Relaxed surfaces of Ba2HgPt5 (P2/m)

Miller indices refer to the conventional cell with roughly a = 8.1 Å, b = 4.7 Å, c = 6.0 Å, beta = 116.6°. A slab's termination, or an adsorbate's site, needn't be the most stable one. Unless it was free, the lattice is the bulk crystal's, which may come from another functional.

A (001) slab (12 Ba, 6 Hg and 30 Pt atoms), relaxed in r2SCAN:
48
Lattice="8.0787 0 0 0 9.2964 0 0 0 32.0513" pbc="T T F"
Ba 1.532 2.226 8.337
Ba 1.545 6.874 8.337
Hg 5.509 4.551 10.211
Hg 5.509 9.198 10.212
Pt 6.92 2.226 10.322
Pt 6.922 6.875 10.319
Pt 2.771 4.55 10.406
Pt 2.771 9.199 10.406
Pt 4.124 2.226 10.529
Pt 4.125 6.875 10.53
Pt 0.137 4.551 10.725
Pt 0.137 9.199 10.726
Pt 1.466 2.227 11.093
Pt 1.466 6.875 11.092
Ba 6.713 2.228 13.263
Ba 6.713 6.876 13.261
Ba 2.762 4.553 13.388
Ba 2.762 9.201 13.388
Pt 5.395 4.552 15.696
Pt 5.395 9.2 15.697
Pt 1.445 2.228 15.804
Pt 1.445 6.876 15.801
Pt 4.099 2.228 16.026
Hg 0.059 4.552 16.025
Pt 4.099 6.876 16.025
Hg 0.059 9.2 16.026
Pt 6.753 6.876 16.247
Pt 6.753 2.228 16.25
Pt 2.802 4.552 16.355
Pt 2.802 9.2 16.356
Ba 5.435 4.553 18.663
Ba 5.436 9.201 18.664
Ba 1.485 2.228 18.79
Ba 1.485 6.876 18.788
Pt 6.731 2.227 20.959
Pt 6.731 6.875 20.958
Pt 8.061 4.551 21.326
Pt 8.061 9.199 21.326
Pt 4.073 2.226 21.521
Pt 4.073 6.875 21.522
Pt 5.427 4.551 21.645
Pt 5.427 9.198 21.645
Pt 1.275 2.226 21.732
Pt 1.277 6.875 21.729
Hg 2.689 4.55 21.84
Hg 2.689 9.199 21.841
Ba 6.653 2.226 23.714
Ba 6.666 6.874 23.714

A (001) slab (6 Ba, 3 Hg and 15 Pt atoms), relaxed in r2SCAN with the first 8 atoms held:
24
Lattice="4.6482 0 0 0 8.0787 0 0 0 29.6196" pbc="T T F"
Pt 2.324 1.451 13.317
Pt 0 5.397 13.325
Hg 0 0.059 13.594
Pt 2.324 4.099 13.594
Pt 0 2.8 13.863
Pt 2.324 6.747 13.871
Ba 2.324 1.426 16.303
Ba 0 5.465 16.303
Hg 0 5.297 7.87
Pt 2.324 6.703 7.95
Pt 0 2.548 7.993
Pt 2.324 3.918 8.209
Pt 0 8.024 8.26
Pt 2.324 1.273 8.364
Ba 0 2.73 10.842
Ba 2.324 6.815 10.814
Pt 0 0.027 18.61
Pt 2.324 4.185 18.602
Hg 0 2.762 18.908
Pt 2.324 6.823 19.159
Pt 0 5.504 19.376
Pt 2.324 1.393 19.457
Ba 2.324 4.184 21.419
Ba 0 0.011 21.45
